Relaxed surfaces of Pt3Ag (R-3m)

Miller indices refer to the conventional cell with roughly a = 2.8 Å, c = 28.1 Å. A slab's termination, or an adsorbate's site, needn't be the most stable one. Unless it was free, the lattice is the bulk crystal's, which may come from another functional.

A (0001) slab (1 Ag and 3 Pt atoms), relaxed in RPBE with the first 2 atoms held:
4
Lattice="2.8129 0 0 -1.4065 2.4361 0 0 0 21.5273" pbc="T T F"
Ag 0 0 5.954
Pt 0 1.624 8.38
Pt 1.406 0.812 10.729
Pt 0 0 13.07

A (0001) slab with CO added as an adsorbate (4 Ag, 1 C, 1 O and 12 Pt atoms), relaxed in RPBE with the first 8 atoms held:
18
Lattice="5.6259 0 0 -2.8129 4.8721 0 0 0 21.5273" pbc="T T F"
Ag 0 0 5.954
Ag 2.813 0 5.954
Ag -1.406 2.436 5.954
Ag 1.406 2.436 5.954
Pt 0 1.624 8.38
Pt 2.813 1.624 8.38
Pt -1.406 4.06 8.38
Pt 1.406 4.06 8.38
Pt 1.418 0.81 10.719
Pt 0.004 3.259 10.719
Pt 2.828 3.257 10.723
Pt 4.267 0.839 10.801
Pt 2.872 0.034 13.022
Pt 1.393 2.428 12.997
Pt 0.017 0.006 13.241
Pt -1.393 2.448 13.241
C -2.003 3.716 14.702
O -1.964 3.738 15.879

A (0001) slab with CO added as an adsorbate (4 Ag, 1 C, 1 O and 12 Pt atoms), relaxed in RPBE with the first 8 atoms held:
18
Lattice="5.6259 0 0 -2.8129 4.8721 0 0 0 21.5273" pbc="T T F"
Ag 0 0 5.954
Ag 2.813 0 5.954
Ag -1.406 2.436 5.954
Ag 1.406 2.436 5.954
Pt 0 1.624 8.38
Pt 2.813 1.624 8.38
Pt -1.406 4.06 8.38
Pt 1.406 4.06 8.38
Pt 1.417 0.817 10.745
Pt 4.209 0.817 10.745
Pt 0 3.247 10.73
Pt 2.813 3.234 10.745
Pt 2.813 4.87 12.988
Pt 2.813 0.01 13.18
Pt 1.417 2.428 13.18
Pt 4.209 2.428 13.18
C 0 3.246 14.532
O 0 3.246 15.722

A (0001) slab with CO added as an adsorbate (4 Ag, 1 C, 1 O and 12 Pt atoms), relaxed in RPBE with the first 8 atoms held:
18
Lattice="5.6259 0 0 -2.8129 4.8721 0 0 0 21.5273" pbc="T T F"
Ag 0 0 5.954
Ag 2.813 0 5.954
Ag -1.406 2.436 5.954
Ag 1.406 2.436 5.954
Pt 0 1.624 8.38
Pt 2.813 1.624 8.38
Pt -1.406 4.06 8.38
Pt 1.406 4.06 8.38
Pt 1.399 0.815 10.723
Pt 4.229 0.815 10.723
Pt 0.001 3.236 10.723
Pt 2.814 3.246 10.803
Pt 0.002 4.869 12.989
Pt 1.426 2.443 13.182
Pt 4.204 2.443 13.179
Pt 2.815 4.849 13.181
C 0.006 1.621 14.527
O 0.002 1.622 15.717
